Relaxed structures: amorphous Nb77Ga23 oxide

A learned potential made each cell by melting and quenching, and DFT then relaxed it at 0 K.

A cell of the glass, with its volume free (Ga7Nb23O68), relaxed in r2SCAN+rVV10:
98
Lattice="11.4403 0 0 0 11.4403 0 0 0 11.4403" pbc="T T T"
O 1.985 1.434 0.15
O 10.189 2.694 0.144
Nb 11.056 4.588 0.137
Ga 7.346 8.461 0.33
Nb 3.802 8.394 0.365
O 11.331 6.537 0.63
O 8.189 10.12 0.573
O 10.88 0.231 0.74
O 9.202 4.877 0.666
O 5.65 7.885 0.698
Nb 8.324 3.137 1.03
O 3.508 6.706 1.184
O 4.433 1.325 1.403
Nb 5.127 5.671 1.409
O 3.745 9.93 1.441
Nb 9.96 7.427 1.46
O 0.46 4.296 1.741
Nb 9.451 10.847 1.658
O 8.61 1.32 1.801
O 4.2 4.12 1.752
O 10.478 9.175 1.86
O 8.043 7.806 2.136
O 6.971 3.654 2.182
O 6.468 10.967 2.474
Nb 4.769 10.98 2.743
Ga 4.019 2.68 2.865
O 9.572 3.32 2.869
O 6.149 6.085 2.875
O 9.851 6.3 3
Ga 10.75 4.696 3.16
O 9.406 11.203 3.553
Nb 9.15 1.673 3.793
O 2.376 3.028 3.761
O 4.091 0.999 3.851
Nb 7.806 6.968 3.947
Ga 6.744 3.887 4.02
O 5.091 3.213 4.383
O 4.685 9.974 4.36
O 7.69 2.321 4.632
O 0.228 4.789 4.669
O 7.672 5.264 4.743
O 6.704 8.118 4.726
O 10.669 2.041 4.877
Nb 1.846 4.042 5.179
O 2.767 5.606 5.326
O 9.375 7.446 5.262
Nb 4.459 1.642 5.727
O 0.889 7.834 5.837
O 6.101 0.594 5.916
O 4.258 7.799 6.013
Nb 5.328 9.256 6.004
Ga 2.557 7.153 6.249
O 3.122 0.599 6.353
O 3.404 3.243 6.44
Nb 10.61 7.712 6.572
O 0.78 3.264 6.71
O 8.946 1.208 6.821
Nb 10.743 1.874 6.772
O 10.385 9.635 6.766
O 7.074 9.268 6.945
O 0.277 0.361 6.988
O 11.133 5.874 7.301
O 4.504 10.142 7.4
Nb 7.106 1.272 7.478
O 5.099 1.928 7.648
O 2.575 7.142 8.1
Ga 3.45 0.063 8.204
O 9.161 7.773 8.18
O 10.347 3.102 8.25
Nb 11.275 10.346 8.303
O 7.294 2.887 8.379
Nb 3.688 3.374 8.355
Nb 0.235 4.456 8.372
O 2.175 4.515 8.505
O 5.134 4.651 8.45
Nb 7.99 9.439 8.546
O 0.312 8.534 8.67
O 1.974 10.372 8.667
O 7.245 11.35 8.663
O 2.808 1.752 8.961
Nb 2.293 8.53 9.249
O 9.643 10.274 9.219
O 7.866 5.434 9.271
O 11.415 0.646 9.467
Nb 6.565 4.239 9.647
Ga 9.217 6.615 9.595
O 10.724 5.548 9.777
O 7.033 8.722 9.864
O 4.102 8.696 9.956
O 4.313 0.03 10.059
O 4.609 3.005 10.247
O 0.668 3.506 10.328
Nb 0.212 1.544 10.993
Nb 3.838 1.469 11.017
O 7.33 2.915 10.959
O 1.934 8.226 11.059
O 5.991 5.266 11.234
O 8.935 7.506 11.202

A cell of the glass, with its volume free (Ga7Nb23O68), relaxed in r2SCAN+rVV10:
98
Lattice="11.3023 0 0 0 11.3023 0 0 0 11.3023" pbc="T T T"
Nb 7.16 8.415 0.238
O 7.971 6.509 0.276
Ga 1.526 0.707 0.404
O 5.735 9.578 0.373
Nb 0.005 5.182 0.589
O 2.211 10.376 0.811
Nb 3.811 9.524 0.966
O 10.211 9.765 1
Nb 6.706 5.46 1.104
O 1.474 4.277 1.213
O 9.828 3.947 1.578
O 5.773 6.991 1.595
O 4.322 0.084 1.735
O 3.222 7.961 1.721
O 0.846 1.613 1.802
O 10.672 6.421 1.855
O 7.836 8.912 2.067
O 7.321 4.476 2.572
Ga 2.327 4.447 2.809
O 3.931 5.287 2.792
Nb 9.996 9.504 2.795
O 4.994 9.259 3.012
O 0.291 8.471 3.112
Nb 9.095 3.813 3.208
Nb 4.331 7.088 3.151
Nb 4.294 0.451 3.533
O 8.587 10.774 3.534
Nb 0.763 1.178 3.608
Nb 6.781 9.729 3.579
O 11.021 10.926 3.561
O 2.384 0.245 3.676
O 10.159 2.213 3.696
O 4.597 2.255 3.676
O 1.201 5.642 3.667
Nb 11.092 6.771 3.779
O 6.234 0.171 3.889
O 1.813 3.06 3.934
O 9.765 5.252 4.132
O 9.373 7.985 4.075
O 7.74 2.515 4.233
O 2.965 7.511 4.404
Ga 8.876 1.044 4.49
O 5.568 6.99 4.5
Ga 6.001 2.775 4.762
O 5.407 4.413 5.269
O 7.067 9.101 5.26
O 4.19 11.157 5.524
O 0.706 1.46 5.61
Ga 8.332 7.803 5.587
Nb 1.609 3.475 5.83
O 0.413 7.211 5.802
O 2.462 5.185 5.977
O 7.585 6.224 6.043
O 9.509 0.654 6.125
Nb 2.401 7.116 6.148
Nb 5.796 5.869 6.27
O 2.466 9.091 6.422
O 5.97 2.079 6.477
O 11.271 3.983 6.527
O 2.858 2.568 6.787
O 11.3 9.871 6.925
O 4.259 7.019 6.996
Nb 3.415 10.526 7.039
Nb 11.09 0.332 7.089
O 9.32 8.077 7.081
O 1.87 0.221 7.786
Nb 10.955 7.74 7.771
O 5.95 5.18 8.009
O 4.672 9.423 7.956
O 1.74 7.218 8.088
Nb 5.651 1.737 8.214
O 10.7 5.932 8.266
O 6.999 0.354 8.425
O 0.446 2.026 8.371
O 9.327 2.82 8.383
O 4.096 0.661 8.458
Nb 10.869 3.898 8.505
O 9.785 0.027 8.636
Nb 2.435 2.011 8.716
O 1.618 4.083 8.828
O 4.256 3.056 8.953
Nb 4.503 7.875 9.069
Nb 8.362 1.371 9.274
Ga 1.948 5.843 9.346
O 6.869 2.626 9.427
O 10.803 8.794 9.379
Ga 5.029 4.631 9.481
O 3.775 6.037 9.599
O 6.103 7.658 9.871
O 10.59 4.222 10.346
Nb 10.11 10.298 10.347
O 3.618 8.784 10.391
O 2.456 1.722 10.518
O 8.324 9.287 10.504
O 0.25 0.031 10.594
O 0.929 6.338 10.767
O 8.804 0.641 10.875
O 5.738 4.532 11.162

A cell of the glass, with its volume free (Ga7Nb23O68), relaxed in r2SCAN+rVV10:
98
Lattice="11.5217 0 0 0 11.5217 0 0 0 11.5217" pbc="T T T"
Nb 0.213 1.5 0.331
Ga 5.545 1.497 0.323
O 2.397 1.965 0.677
O 7.151 5.387 0.764
Nb 5.756 6.545 0.771
Nb 8.394 9.614 0.827
O 3.199 10.021 0.79
O 11.505 3.407 0.916
O 4.035 5.587 0.919
O 4.845 3.118 1.007
O 9.949 1.195 1.057
O 6.782 8.222 1.126
O 7.206 1.32 1.202
Nb 3.16 3.534 1.512
Nb 2.888 0.179 1.606
O 4.727 0.492 1.821
O 9.784 10.119 1.897
O 0.683 0.914 2.197
O 7.067 10.301 2.313
O 5.085 7.154 2.634
Ga 10.27 0.271 2.673
O 2.616 4.865 2.937
Nb 6.907 0.735 2.987
O 2.915 2.182 3.02
Nb 6.131 8.713 3.063
O 2.432 10.966 3.332
O 8.623 0.845 3.415
O 6.132 2.348 3.665
O 4.821 9.602 3.897
O 2.776 7.73 4.044
Nb 1.429 1.487 4.107
O 5.219 5.036 4.109
Nb 3.528 6.014 4.069
O 11.191 0.483 4.297
O 7.314 8.071 4.334
Ga 3.033 9.527 4.376
O 0.87 3.151 4.581
O 9.378 3.362 4.602
O 9.381 9.955 4.844
O 6.525 11.407 4.883
Nb 5.898 3.56 5.082
O 1.963 0.843 5.729
Ga 10.393 11.216 5.749
O 3.21 5.477 5.81
Nb 8.469 8.649 5.801
O 7.315 4.601 5.877
O 4.463 3.11 6.094
O 9.882 7.572 6.075
O 2.851 9.884 6.148
O 7.115 2.235 6.232
Nb 8.917 3.161 6.225
Ga 0.669 3.933 6.222
O 9.148 0.913 6.38
O 0.449 5.683 6.397
Nb 7.283 0.236 6.508
O 0.17 10.361 6.678
O 10.766 2.908 6.934
O 7.982 10.049 7.04
O 7.416 7.436 7.14
Ga 10.504 6.239 7.192
Nb 1.838 11.011 7.225
O 9.131 4.97 7.279
O 2.033 3.53 7.404
Nb 3.659 4.373 7.507
O 5.426 5.361 7.469
Nb 7.247 5.712 7.64
O 6.045 0.355 7.906
O 3.31 0.672 8.039
O 0.56 0.915 8.092
Nb 10.983 2.156 8.799
O 4.491 3.14 8.789
O 10.475 7.241 8.793
Nb 4.735 1.287 8.948
O 8.999 1.966 8.912
O 3.145 5.588 8.993
O 2.096 10.072 8.993
O 10.976 4.18 9.237
O 7.633 5.52 9.464
O 6.679 1.675 10.263
O 0.836 2.531 10.253
O 10.537 0.901 10.352
O 5.094 6.797 10.597
Nb 10.73 7.39 10.559
O 4.304 0.685 10.664
Nb 3.128 6.158 10.737
O 0.926 6.309 10.736
Nb 8.535 1.492 10.806
O 2.798 7.981 10.84
Nb 1.965 9.712 10.786
Nb 0.292 4.418 10.899
Ga 8.407 4.948 10.999
O 0.275 8.908 10.999
O 8.203 10.925 11.139
O 8.819 3.221 11.324
O 10.134 5.647 11.316
O 9.172 8.178 11.338
O 2.26 4.408 11.408
O 1.337 11.403 11.517

A cell of the glass, with its volume free (Ga7Nb23O68), relaxed in r2SCAN+rVV10:
98
Lattice="11.1942 0 0 0 11.1942 0 0 0 11.1942" pbc="T T T"
O 5.455 3.132 0.048
O 6.566 7.499 0.406
O 2.725 9.65 0.524
O 5.621 0.276 0.62
O 3.807 7.451 0.589
O 10.482 4.681 0.752
O 1.656 5.83 1.045
O 9.644 9.731 1.011
Nb 4.206 2.062 1.062
Nb 11.02 2.731 1.19
O 0.852 1.179 1.435
O 3.204 3.506 1.538
O 11.175 7.598 1.511
Nb 1.914 7.968 1.474
Ga 2.035 11.028 1.593
Nb 5.387 7.342 1.734
O 9.452 2.267 2.136
O 3.583 0.557 2.245
O 5.2 9.166 2.255
O 5.674 2.006 2.411
O 1.175 9.588 2.441
Nb 2.503 5.049 2.526
O 4.532 5.508 2.491
Nb 5.59 10.979 2.479
O 0.99 3.683 2.578
O 7.416 10.883 2.561
Nb 10.383 9.143 2.668
O 6.862 6.398 2.844
Ga 8.844 0.709 2.969
O 2.525 7.104 3.006
O 8.792 8.255 3.342
O 9.438 5.131 3.464
O 10.167 10.788 3.506
O 7.015 4.057 3.902
O 4.942 7.405 4.043
Nb 8.411 6.592 4.109
O 0.041 7.984 4.147
O 5.305 0.495 4.344
O 8.001 1.776 4.257
Nb 5.958 2.406 4.326
Nb 9.052 3.431 4.315
Nb 5.573 5.479 4.272
O 2.183 4.824 4.401
O 4.657 3.755 4.518
O 2.599 1.673 4.607
O 10.749 2.666 4.603
O 3.402 9.796 4.63
Nb 1.44 3.073 4.811
O 7.003 6.258 5.342
Nb 3.808 8.166 5.353
Ga 3.443 0.251 5.518
O 9.494 6.785 5.752
Nb 0.219 7.538 5.887
O 8.784 4.091 5.957
O 4.513 5.931 6.044
O 2.119 7.528 6.034
O 6.285 2.31 6.167
O 1.86 11.044 6.533
O 1.424 3.277 6.6
O 4.797 8.638 6.785
O 11.01 9.107 6.793
O 0.212 5.811 6.919
O 4.575 0.478 6.966
Ga 9.618 5.237 7.137
Nb 6.356 0.864 7.424
O 6.93 10.301 7.409
O 8.303 1.606 7.716
Nb 0.752 10.445 7.824
Nb 4.472 5.718 7.891
Ga 1.068 4.51 8.004
O 10.394 3.644 8.086
O 11.063 0.827 8.238
O 2.942 4.778 8.163
Ga 6.02 8.91 8.249
O 5.683 4.328 8.365
O 8.569 5.925 8.443
O 6.101 7.051 8.609
Nb 9.675 2.048 8.88
O 3.584 7.196 8.867
O 2.182 9.796 8.916
O 5.939 1.433 9.197
O 10.772 9.529 9.371
O 7.729 8.806 9.493
O 0.538 5.369 9.597
O 4.828 9.633 9.582
Nb 7.71 6.789 9.81
Nb 6.574 3.532 9.878
O 8.991 0.28 9.993
O 8.271 2.899 10.017
Nb 3.059 8.546 9.992
Ga 4.868 0.185 10.141
Nb 9.257 9.736 10.31
O 10.812 2.409 10.585
O 7.008 5.214 10.603
O 1.459 7.703 10.644
O 3.451 1.24 10.723
O 9.454 7.175 10.66
Nb 11.096 6.169 11.096

A cell of the glass, with its volume free (Ga7Nb23O68), relaxed in r2SCAN+rVV10:
98
Lattice="11.251 0 0 0 11.251 0 0 0 11.251" pbc="T T T"
Nb 6.839 0.086 0.231
O 1.733 3.767 0.178
O 5.001 11.152 0.292
Ga 9.907 6.569 0.39
O 2.858 7.185 0.523
O 7.323 3.844 0.649
Ga 3.611 1.023 0.668
Nb 4.604 6.519 0.722
O 7.625 9.73 0.795
O 4.507 2.657 0.888
O 10.529 2.689 0.881
O 0.443 6.199 1.321
Nb 0.437 4.171 1.395
O 9.552 4.931 1.531
O 6.769 1.432 1.706
O 9.514 7.848 1.72
O 5.99 7.714 1.791
Nb 5.973 3.133 1.858
O 5.413 5.152 2.109
Nb 7.815 8.386 2.104
Nb 1.981 7.009 2.261
O 3.245 0.812 2.454
O 2.334 4.935 2.455
O 1.636 8.784 2.679
O 3.848 6.941 2.789
Ga 8.722 5.17 3.145
O 11.14 11.131 3.144
O 0.374 3.631 3.24
O 7.6 6.655 3.269
O 7.601 3.734 3.424
Nb 5.646 6.569 3.6
O 7.732 9.535 3.587
O 5.301 2.619 3.685
Nb 0.9 10.061 3.995
O 5.493 11.17 4.021
Nb 3.983 1.141 4.067
Nb 1.905 4.319 4.227
O 1.284 6.459 4.163
O 2.778 2.73 4.449
O 9.886 5.604 4.468
O 11.046 8.504 4.609
O 5.287 7.99 4.7
O 2.61 10.996 4.652
O 5.999 5.31 5.028
Nb 7.092 10.722 4.959
Nb 6.849 3.204 5.12
O 7.244 1.392 5.281
Nb 10.992 6.791 5.286
O 3.357 5.324 5.459
O 9.01 10.745 5.648
O 0.799 4.527 5.851
O 8.976 7.65 5.937
O 0.674 10.566 5.938
O 4.077 0.994 6.164
O 10.83 1.803 6.253
O 5.264 3.306 6.291
O 8.061 3.877 6.306
Ga 4.961 8.627 6.406
O 6.318 9.892 6.386
Nb 4.7 5.275 6.677
Nb 2.522 11.023 6.724
O 3.322 9.393 6.783
Nb 10.215 11.217 6.937
O 2.164 2.322 7.245
Nb 0.44 3.108 7.152
O 4.948 7.038 7.294
O 11.122 6.965 7.266
Nb 9.222 7.997 7.654
Nb 4.349 2.234 7.802
O 10.385 4.396 7.847
Ga 8.4 4.547 7.97
O 10.159 9.573 7.95
O 9.113 0.886 8.052
O 3.973 4.261 8.11
O 1.061 11.205 8.166
O 3.458 0.448 8.403
O 6.645 5.322 8.392
O 6.007 2 8.46
O 7.492 8.329 8.463
O 8.979 6.262 8.575
Nb 11.151 5.855 9.014
Ga 7.749 1.505 9.091
O 0.398 2.463 9.089
O 1.624 5.223 9.075
O 8.414 3.304 9.316
Nb 1.795 1.254 9.376
Nb 6.975 6.835 9.499
O 3.361 2.491 9.618
O 6.972 11.149 9.67
Ga 2.933 4.272 10.021
O 10.824 7.312 10.123
O 10.343 4.803 10.525
O 5.458 7.375 10.456
O 4.316 5.068 10.898
O 8.353 1.524 10.988
O 8.054 6.68 11.009
O 2.019 0.634 11.096
Nb 9.009 3.356 11.22

A cell of the glass, with its volume free (Ga7Nb23O68), relaxed in r2SCAN+rVV10:
98
Lattice="11.4208 0 0 0 11.4208 0 0 0 11.4208" pbc="T T T"
O 10.311 3.377 0.043
O 7.273 10.436 0.238
Nb 8.53 3.296 0.345
O 3.245 7.092 0.298
O 9.948 0.022 0.402
O 6.304 3.496 0.84
Ga 0.329 4.191 0.892
O 5.355 9.118 0.858
O 8.405 5.092 1.081
O 0.624 10.805 1.237
Nb 4.214 10.966 1.451
Ga 1.215 1.067 1.568
O 3.102 1.102 1.621
O 7.705 7.654 1.605
Nb 10.285 9.919 1.722
O 10.162 8.074 1.825
O 10.95 5.503 1.852
Ga 2.884 7.848 1.916
O 8.53 2.325 1.958
O 1.096 2.926 2.032
Nb 6.899 9.222 2.027
Nb 9.303 6.365 2.136
O 3.15 9.646 2.172
O 3.881 3.79 2.426
O 8.558 10.202 2.427
Ga 5.723 3.673 2.587
O 5.623 11.122 2.644
O 1.213 7.896 2.668
O 3.67 6.691 3.137
Nb 2.661 2.673 3.33
O 6.335 2.205 3.446
O 11.048 10.181 3.477
O 1.313 1.029 3.579
O 6.332 8.588 3.747
Nb 8.319 2.007 3.856
O 8.846 6.038 3.889
O 9.985 1.14 3.991
O 5.729 4.864 4.047
O 3.85 1.528 4.133
Nb 0.826 8.712 4.279
Nb 3.921 5.38 4.353
O 2.46 4.056 4.565
Nb 5.555 0.715 4.719
O 8.513 3.592 4.733
Nb 0.098 0.386 4.866
O 7.483 0.631 4.893
O 10.926 7.75 5.06
O 2.405 8.216 5.193
O 5.252 10.393 5.271
O 0.941 10.304 5.529
Nb 8.219 5.415 5.704
Nb 6.212 8.727 5.661
O 7.087 6.859 5.844
O 3.71 6.093 6.005
O 0.61 1.673 6.19
O 5.209 1.514 6.341
O 7.613 9.698 6.536
O 10.112 0.138 6.659
O 9.647 5.973 6.683
O 4.879 8.238 6.745
Ga 10.757 7.441 6.879
Nb 2.832 7.727 7.008
O 7.652 4.132 7.13
O 1.071 7.217 7.373
O 9.941 8.9 7.697
O 2.75 9.519 7.715
Nb 8.921 10.421 7.678
O 7.635 1.107 7.819
Nb 11.3 1.334 7.908
Ga 5.727 1.036 8.007
O 9.86 2.593 8.28
O 1.092 2.715 8.54
Nb 8.021 2.889 8.483
O 5.223 10.818 8.632
O 3.397 6.845 8.718
O 0.98 11.355 8.682
O 5.906 2.674 8.9
O 3.259 1.182 9.046
Nb 3.109 10.738 9.144
O 10.054 0.075 9.253
O 7.774 10.302 9.28
O 4.075 9.127 9.941
O 7.689 4.117 10.021
O 6.201 7.986 10.041
Nb 2.107 2.618 10.101
O 5.243 5.492 10.233
Nb 4.337 7.246 10.233
Nb 5.997 9.829 10.278
O 8.038 1.805 10.502
Nb 5.615 3.746 10.486
Nb 0.156 10.817 10.571
Ga 8.528 0.048 10.651
O 3.917 3.08 10.708
O 2.065 10.356 10.664
O 1.529 4.18 10.927
O 10.864 9.239 10.962
O 1.034 1.427 11.078
O 4.719 11.269 11.059
